Relaxed structures: amorphous Al78La12Sr10 oxide

A learned potential made each cell by melting and quenching, and DFT then relaxed it at 0 K.

A cell of the glass, with its volume free (Al31La5O58Sr4), relaxed in r2SCAN+rVV10:
98
Lattice="10.7926 0 0 0 10.7926 0 0 0 10.7926" pbc="T T T"
Sr 1.845 4.104 0.33
Al 8.089 1.638 0.41
O 3.458 7.691 0.425
O 7.183 8.12 0.484
O 2.819 0.93 0.597
Al 9.549 4.785 0.793
Al 9.66 8.058 0.799
Al 7.106 6.39 0.933
O 0.051 0.192 1.145
O 0.64 8.093 1.119
O 5.378 10.04 1.18
O 8.789 3.008 1.304
O 7.935 0.286 1.507
Sr 4.937 1.556 1.544
Al 3.935 6.668 1.694
Al 7.015 9.513 1.68
Al 1.646 0.554 1.813
O 0.164 5.062 1.786
O 3.634 4.944 1.867
O 8.205 5.353 1.874
O 6.031 3.525 2.018
O 5.667 6.434 2.005
O 8.913 8.516 2.327
O 1.161 2.077 2.58
Al 7.681 3.753 2.61
Al 1.528 8.303 2.623
Al 5.26 4.855 2.867
O 2.009 9.981 2.88
La 9.709 0.839 3.15
O 3.092 7.395 3.158
Al 0.186 5.715 3.386
O 6.612 9.138 3.371
O 8.142 2.427 3.79
Al 1.831 3.09 3.841
O 0.584 7.39 3.81
Al 8.141 8.54 3.912
O 6.853 4.736 3.984
O 1.689 4.882 3.957
O 3.428 2.404 4.078
Sr 4.415 9.566 4.06
O 9.707 5.177 4.447
O 4.444 5.314 4.448
Al 2.866 6.082 4.417
O 8.927 9.85 4.718
O 0.563 2.918 5.101
Al 8.004 5.456 5.055
O 7.958 7.272 5.183
Al 7.521 2.642 5.406
O 10.737 0.404 5.665
Al 4.01 2.224 5.708
O 5.812 2.911 5.722
Al 10.209 4.041 5.867
Al 5.248 4.599 5.859
Sr 0.344 8.666 5.95
O 4.74 0.613 6.146
O 8.443 3.993 6.095
O 2.567 6.632 6.116
O 5.2 8.135 6.065
Al 9.101 10.79 6.191
O 2.735 9.377 6.261
O 7.884 1.218 6.368
Al 0.741 1.732 6.414
O 6.496 5.652 6.518
Al 6.698 7.397 6.521
O 2.441 1.463 6.62
O 3.735 3.837 6.604
Al 3.624 7.944 6.793
Al 3.347 0.012 7.035
O 0.013 5.214 6.97
O 10.438 2.576 7.467
Al 1.475 5.978 7.492
O 9.382 9.755 7.517
La 6.206 1.345 8.089
O 0.616 7.403 8.072
O 7.548 7.753 8.051
Al 3.43 3.836 8.369
O 3.663 7.965 8.493
La 8.91 5.792 8.599
O 3.849 0.107 8.745
O 7.945 3.461 8.728
O 2.44 5.243 8.739
Al 8.328 9.218 8.761
O 5.088 3.575 8.867
Al 9.585 2.805 8.962
O 6.948 10.245 9.042
O 2.514 2.625 9.247
O 1.129 10.734 9.372
Al 2.563 0.958 9.659
Al 6.527 3.808 9.802
La 1.714 8.294 9.782
O 9.297 1.309 9.888
O 10.197 4.101 10.011
La 5.231 8.845 10.005
O 9.535 9.211 10.155
O 6.877 5.439 10.256
Al 10.408 10.777 10.266
O 6.565 2.132 10.496
O 9.399 6.507 10.754

A cell of the glass, with its volume free (Al33La5O61Sr4), relaxed in r2SCAN+rVV10:
103
Lattice="10.9553 0 0 0 10.9553 0 0 0 10.9553" pbc="T T T"
Al 7.094 9.098 0.398
O 10.09 2.726 0.7
O 2.932 9.582 0.671
O 7.037 7.355 0.855
O 4.854 4.297 0.981
O 3.758 6.834 0.965
Al 4.251 8.522 1.031
Al 3.433 3.272 1.069
O 8.913 9.072 1.223
Al 10.452 1.146 1.324
O 1.102 6.755 1.337
O 6.632 10.508 1.387
O 3.766 1.629 1.506
La 0.954 9.249 1.626
O 1.085 0.821 1.839
O 7.539 4.846 1.78
Sr 7.351 1.937 1.946
Al 2.563 6.162 2.114
O 2.419 4.32 2.207
Al 5.849 4.679 2.333
Al 7.511 6.576 2.329
O 9.272 0.554 2.435
La 10.065 4.625 2.358
Al 2.63 0.809 2.575
O 5 8.745 2.657
Al 8.963 9.839 2.825
Al 6.085 10.134 3.021
O 6.024 6.217 3.299
O 8.963 6.632 3.262
O 2.554 10.165 3.282
O 5.62 3.393 3.479
O 10.393 9.033 3.487
O 3.284 6.722 3.633
O 5.557 0.654 3.75
O 8.738 3.138 3.779
Al 2.073 3.57 3.837
O 7.543 9.492 3.791
O 2.929 2.023 3.864
O 0.402 3.269 3.924
Al 4.875 7.452 3.901
O 0.694 6.448 3.995
Al 4.709 2.08 4.178
Al 10.229 7.448 4.21
Al 2.307 9.839 4.935
Al 10.004 3.081 5.009
O 2.684 4.643 5.055
Al 2.103 6.455 5.074
Sr 7.179 4.217 5.288
O 5.32 8.178 5.429
O 2.614 8.229 5.621
O 0.858 10.278 5.698
O 4.392 2.54 5.897
O 9.667 4.579 5.859
O 9.778 7.567 5.916
O 3.625 10.581 5.911
O 10.124 1.731 6.194
Sr 7.661 8.991 6.205
Al 3.722 4.16 6.389
O 5.058 5.27 6.359
Al 4.217 8.991 6.544
Al 0.521 0.664 6.692
O 1.457 6.237 6.726
Al 3.595 1.173 6.762
Al 9.458 6.035 6.757
O 1.938 1.679 7.146
O 7.723 6.146 7.217
O 7.813 0.23 7.275
O 7.621 2.897 7.307
Al 8.828 1.638 7.459
Al 6.079 5.746 7.649
La 0.995 8.34 7.669
O 5.753 9.632 7.736
O 2.767 4.162 7.889
O 4.612 0.986 8.113
Al 1.049 5.27 8.142
O 10.951 10.586 8.076
Al 6.3 0.403 8.175
O 3.482 8.574 8.161
O 10.326 6.173 8.273
O 5.679 6.961 8.838
Al 1.999 2.797 8.903
O 5.909 4.458 8.865
O 9.747 1.878 8.992
Al 7.018 3.094 8.962
O 0.495 3.786 8.975
Al 5.077 8.572 8.952
Al 0.026 0.699 9.438
O 1.733 6.274 9.479
O 6.653 1.479 9.575
O 1.615 1.272 9.719
O 8.302 3.958 9.806
O 8.019 8.988 9.785
La 3.98 5.453 9.922
La 8.169 6.245 9.887
Al 9.989 3.492 10.02
O 10.824 8.197 10.248
O 2.98 3.358 10.35
Sr 3.895 0.486 10.376
O 5.322 9.029 10.622
Al 9.534 9.333 10.561
Al 0.467 6.568 10.657
O 10.181 5.33 10.913
O 10.392 10.858 10.892

A cell of the glass, with its volume free (Al31La5O58Sr4), relaxed in r2SCAN+rVV10:
98
Lattice="10.6233 0 0 0 10.6233 0 0 0 10.6233" pbc="T T T"
La 6.777 5.192 0.147
Sr 1.001 5.322 0.207
O 2.551 3.448 0.309
O 4.114 8.224 0.319
Al 8.823 7.599 0.352
O 6.936 1.1 0.451
O 4.276 5.703 0.487
O 9.1 5.91 0.715
O 10.239 3.452 0.798
O 3.165 0.505 0.982
O 5.3 3.237 1.049
Al 3.826 4.138 1.265
O 9.455 1.042 1.644
Al 3.924 7.055 1.622
O 7.868 3.526 1.721
O 2.15 7.068 1.663
Al 7.798 1.774 1.863
O 8.878 8.583 1.858
O 0.867 9.826 1.863
Al 9.257 4.677 2.07
Al 10.553 2.425 2.176
Al 2.061 0.388 2.346
Al 9.852 10.033 2.413
O 1.432 1.926 2.697
O 0.251 5.38 2.674
O 5.155 6.919 2.8
O 3.593 4.069 2.956
Sr 4.862 1.719 3.11
Al 1.296 6.893 3.18
O 7.308 1.025 3.334
O 8.285 5.755 3.261
Al 8.792 7.485 3.332
O 9.845 3.321 3.574
O 5.359 9.911 3.697
O 2.903 0.1 3.809
O 10.453 7.682 3.845
O 2.504 8.11 4.133
O 7.427 8.306 4.093
O 9.661 10.291 4.12
Al 7.033 10.087 4.177
Al 5.982 7.197 4.29
Al 0.344 4.643 4.368
O 1.938 5.697 4.377
Al 3.897 9.3 4.451
Al 3.07 4.033 4.616
Al 8.002 4.976 4.905
O 3.711 2.403 5.08
Al 3.156 6.794 5.272
O 4.689 7.837 5.346
Al 2.692 1.013 5.394
O 1.375 3.595 5.439
O 6.749 6.066 5.396
La 9.317 1.626 5.474
O 9.704 5.313 5.507
O 4.014 5.225 5.648
O 7.704 3.434 5.689
La 0.561 8.967 5.67
O 7.463 10.516 5.807
O 1.062 0.622 5.953
O 3.534 10.126 6.003
O 2.106 7.241 6.637
Al 1.48 3.429 7.212
Al 9.552 5.791 7.228
O 5.391 3.298 7.328
Al 4.447 4.783 7.293
O 9.443 7.588 7.293
Al 7.084 0.251 7.431
O 2.66 1.934 7.408
Al 7.243 3.465 7.503
Sr 6.751 7.34 7.474
Al 3.991 9.682 7.614
O 5.314 0.381 7.702
O 7.956 1.764 7.68
O 0.133 2.398 7.709
Al 4.391 1.922 7.793
O 2.761 4.546 7.824
O 8.081 5.058 7.848
Al 1.219 0.741 7.897
Al 1.872 6.109 7.903
O 10.364 10.266 7.904
O 0.382 5.193 8.014
Al 9.363 8.96 8.438
O 2.46 10.045 8.371
O 5.088 5.836 8.535
O 4.755 8.404 8.473
O 7.713 9.625 8.499
O 6.978 3.294 9.415
O 2.372 6.894 9.36
Al 4.155 7.021 9.534
O 4.34 1.846 9.566
La 9.507 1.992 9.626
O 1.196 1.166 9.761
O 10.027 8.37 9.967
Al 5.873 2.297 10.347
O 7.226 7.467 10.269
La 1.811 9.103 10.421
Al 2.724 1.788 10.451
Sr 6.021 9.535 10.456

A cell of the glass, with its volume free (Al33La5O61Sr4), relaxed in r2SCAN+rVV10:
103
Lattice="10.8889 0 0 0 10.8889 0 0 0 10.8889" pbc="T T T"
Al 0.779 0.109 0.118
Al 5.7 3.398 0.247
Al 1.15 8.4 0.244
O 5.054 1.804 0.476
O 2.132 9.899 0.625
Al 8.401 2.103 0.796
Al 0.489 3.106 0.956
O 4.117 6.626 0.966
O 0.58 1.354 1.349
O 8.313 9.268 1.313
O 9.659 3.216 1.417
O 8.89 5.744 1.373
O 1.576 7.178 1.375
O 7.295 1.234 1.845
O 1.784 3.903 1.787
O 5.819 4.339 1.818
O 5.654 10.124 1.848
Al 5.238 0.935 1.95
Al 5.523 6.11 1.888
O 6.701 7.37 2.079
Al 7.357 10.383 2.237
Al 2.601 10.029 2.34
Al 8.43 7.236 2.362
O 3.44 0.669 2.503
Al 2.974 6.997 2.51
Al 9.125 4.513 2.684
O 3.336 8.651 3.004
Al 0.408 1.121 3.105
O 9.846 7.959 3.12
O 0.978 10.346 3.11
Al 6.329 3.471 3.314
O 5.264 2.039 3.424
O 4.654 6.396 3.372
O 8.035 3.425 3.559
Al 1.603 4.138 3.552
O 10.647 4.439 3.631
O 2.306 5.777 3.698
Al 3.4 1.881 3.776
O 8.317 6.02 3.781
O 9.791 1.145 3.913
O 1.494 2.229 3.921
Al 10.805 9.163 3.87
O 7.46 10.206 3.952
Sr 5.538 8.61 4.164
O 3.359 3.577 4.39
Al 4.074 5.217 4.491
O 1.12 8.161 4.583
O 5.888 4.484 4.716
Al 8.653 0.164 4.853
La 10.638 6.351 4.984
Al 7.263 5.616 5.204
O 9.841 9.758 5.292
O 3.361 1.211 5.454
La 9.68 3.063 5.593
O 1.318 4.263 5.817
Al 2.258 8.364 5.862
O 8.139 1.382 6.026
Sr 5.665 1.94 6.043
Al 2.36 2.791 6.007
O 3.82 5.991 6
O 6.464 7.007 5.97
O 3.803 9.169 5.953
O 8.697 5.137 6.188
Al 2.595 0.112 6.687
O 1.373 9.713 6.7
O 1.704 6.987 6.776
O 1.415 1.524 6.925
Al 10.505 9.549 6.921
O 6.235 10.533 6.973
Al 2.445 5.28 7.078
O 3.384 3.52 7.304
Al 4.962 6.538 7.257
Al 4.853 9.573 7.377
O 10.151 7.891 7.484
O 6.062 5.225 7.757
O 9.975 0.007 7.861
O 3.699 10.758 8.026
O 10.094 2.775 8.052
Al 0.193 1.321 8.206
O 0.866 5.285 8.228
La 7.783 6.93 8.171
Al 0.656 7.054 8.182
O 5.256 8.06 8.179
La 7.633 0.761 8.376
O 5.735 2.479 8.36
Al 4.856 4.111 8.377
O 3.62 5.762 8.413
Al 10.578 4.201 8.957
O 9.275 5.263 9.393
O 7.841 9.375 9.42
Sr 3.5 1.684 9.525
O 1.157 0.944 9.58
O 1.363 7.585 9.636
O 4.444 4.045 10.13
O 0.737 3.677 10.248
O 6.964 6.333 10.3
La 2.505 5.485 10.543
O 8.948 0.807 10.608
Al 8.166 5.165 10.741
Al 8.931 9.885 10.69
Sr 5.821 8.424 10.796
O 7.477 3.447 10.854
O 10.659 9.531 10.856

A cell of the glass, with its volume free (Al31La5O58Sr4), relaxed in r2SCAN+rVV10:
98
Lattice="10.5504 0 0 0 10.5504 0 0 0 10.5504" pbc="T T T"
Al 0.847 0.981 0.119
O 7.156 8.729 0.164
Sr 7.408 0.513 0.447
O 9.345 3.792 0.364
O 5.415 6.916 0.422
Al 3.68 7.171 0.436
Al 7.928 4.693 0.778
O 0.449 9.831 0.847
O 5.761 2.356 0.937
Sr 1.283 4.78 0.943
O 8.205 6.496 1.117
O 4.729 0.001 1.248
O 3.114 8.633 1.327
O 0.322 7.145 1.364
Al 6.666 7.529 1.534
Al 1.398 8.513 1.523
O 3.271 5.995 1.862
O 0.664 1.496 2.051
O 3.313 2.48 2.151
Al 4.713 1.451 2.321
Al 9.473 6.763 2.339
O 7.448 4.055 2.359
La 5.089 4.382 2.373
O 8.802 10.469 2.367
Al 4.314 9.309 2.549
Al 0.021 10.432 2.59
O 6.082 8.825 2.701
Al 1.894 2.366 3.134
O 6.473 6.478 3.119
La 8.811 2.353 3.207
O 9.642 5.286 3.195
O 1.217 9.14 3.183
O 1.516 4.056 3.324
O 5.573 2.384 3.598
Al 3.055 6.378 3.597
O 9.343 8.009 3.619
O 4.136 0.151 3.653
O 3.924 7.919 3.73
O 1.379 6.519 4.142
Al 5.67 7.768 4.156
Al 8.516 9.805 4.204
Al 0.477 7.998 4.338
O 10.157 0.057 4.412
O 7.478 0.655 4.403
Al 0.383 4.918 4.375
O 4.154 5.313 4.493
O 1.683 1.568 4.696
La 7.856 5.305 4.843
O 10.095 3.273 4.887
Al 6.324 1.777 5.035
Al 4.311 10.342 5.38
O 5.52 9.08 5.481
Al 1.137 10.543 5.498
O 7.309 3.12 5.609
O 6.141 6.804 5.683
O 10.093 5.619 5.836
O 8.192 8.76 5.847
O 0.548 8.752 5.92
Al 0.7 2.523 5.959
Al 4.618 5.895 6.102
O 2.796 10.214 6.242
O 5.246 1.086 6.298
Al 6.609 8.339 6.726
O 1.903 3.436 6.805
O 3.289 6.747 6.829
O 0.532 0.99 6.888
Al 9.602 8.578 6.913
O 7.967 0.993 7.281
Al 7.898 2.89 7.308
O 5.166 4.857 7.391
O 8.021 4.792 7.536
Al 9.719 5.474 7.565
O 9.612 2.78 7.807
Al 6.237 0.734 7.85
O 9.584 7.165 7.903
Al 9.614 0.862 8.013
Sr 2.252 8.527 7.993
La 2.927 1.751 8.102
O 6.42 9.507 8.09
O 9.856 9.68 8.214
La 2.646 5.079 8.301
O 6.58 7.098 8.256
Al 6.533 5.335 8.377
O 6.593 2.495 8.508
O 0.184 4.871 8.86
O 4.913 0.802 9.152
O 3.933 3.488 9.45
Al 5.99 8.267 9.448
Al 10.203 3.197 9.461
O 4.263 8.673 9.57
O 2.314 0.191 9.829
O 9.762 1.229 9.824
Al 5.553 3.003 9.855
O 2.376 6.718 9.918
O 1.275 2.629 9.961
Sr 9.442 8.17 10.042
O 6.618 4.6 10.058
Al 3.976 10.28 10.24

A cell of the glass, with its volume free (Al31La5O58Sr4), relaxed in r2SCAN+rVV10:
98
Lattice="10.7567 0 0 0 10.7567 0 0 0 10.7567" pbc="T T T"
O 4.314 2.786 0.347
Al 8.242 4.921 0.255
Al 2.403 6.595 0.394
Sr 5.756 7.124 0.386
O 4.934 9.51 0.531
O 1.292 2.28 0.743
Al 6.555 10.114 0.664
O 9.784 4.569 0.975
Al 1.275 0.312 1.101
O 3.085 0.499 1.244
O 3.603 7.481 1.24
O 6.862 5.103 1.328
O 8.729 1.216 1.36
Al 2.981 2.291 1.393
La 6.689 2.465 1.471
Al 3.525 9.246 1.648
O 1.525 5.811 1.711
La 10.217 7.032 1.67
O 1.694 9.317 1.775
O 7.029 10.281 2.351
O 0.227 0.425 2.575
Al 9.003 10.722 2.616
O 9.724 9.057 2.687
Sr 10.373 2.858 2.784
O 2.964 3.13 2.883
Al 7.295 5.266 3.04
O 5.145 1.417 3.135
O 8.489 6.54 3.231
O 4.49 9.354 3.178
O 7.828 3.618 3.31
Al 0.666 9.455 3.258
Al 1.682 5.922 3.464
Al 5.71 10.587 3.49
O 0.282 4.943 3.85
O 5.848 5.906 3.81
O 1.117 7.606 3.869
Al 3.935 2.335 4.058
O 8.619 0.393 4.303
O 3.116 5.699 4.508
Al 4.748 4.958 4.747
Al 8.585 7.298 4.808
O 5.073 3.311 4.948
La 4.812 7.959 4.995
O 1.109 9.814 4.953
O 7.236 8.387 5.084
O 2.835 1.723 5.277
Sr 7.407 2.386 5.261
O 6.197 10.726 5.285
Al 10.478 4.971 5.483
Al 7.938 10.012 5.469
O 9.797 8.302 5.613
Al 0.868 8.04 5.736
O 3.67 9.982 5.744
Al 2.186 0.129 5.766
O 8.882 5.805 5.794
O 10.065 3.315 5.918
O 0.902 6.158 6.166
Al 2.658 5.747 6.344
O 4.831 5.746 6.318
Al 4.979 10.722 6.611
O 3.049 7.485 6.728
Al 3.034 2.377 7.032
O 2.725 4.114 6.968
O 8.582 10.272 7.085
O 1.819 0.876 7.336
O 4.582 1.466 7.412
Al 9.67 8.917 7.381
Al 8.65 5.889 7.544
O 0.691 8.721 7.462
Al 9.623 3.114 7.572
O 7.931 2.542 7.671
O 5.131 9.48 7.837
Al 5.373 5.582 7.93
O 7.096 5.214 7.951
O 8.575 7.563 7.954
Al 3.897 8.213 8.148
O 9.765 4.752 8.28
Al 6.914 3.564 8.648
O 5.164 3.984 8.745
O 10.526 2.233 8.796
Al 1.234 1.312 8.918
O 4.848 6.906 8.88
O 2.618 2.486 9.033
O 2.832 9.033 9.237
Al 1.032 8.864 9.289
O 9.922 9.154 9.344
Sr 8.672 0.648 9.52
Al 8.597 8.053 9.647
La 4.198 0.322 9.663
Al 3.744 3.708 9.739
La 0.591 4.244 10.136
O 1.069 10.73 10.057
O 7.682 3.492 10.181
O 2.841 5.131 10.187
O 1.001 7.319 10.306
O 6.386 0.818 10.453
O 8.561 6.557 10.507
O 7.496 8.996 10.542
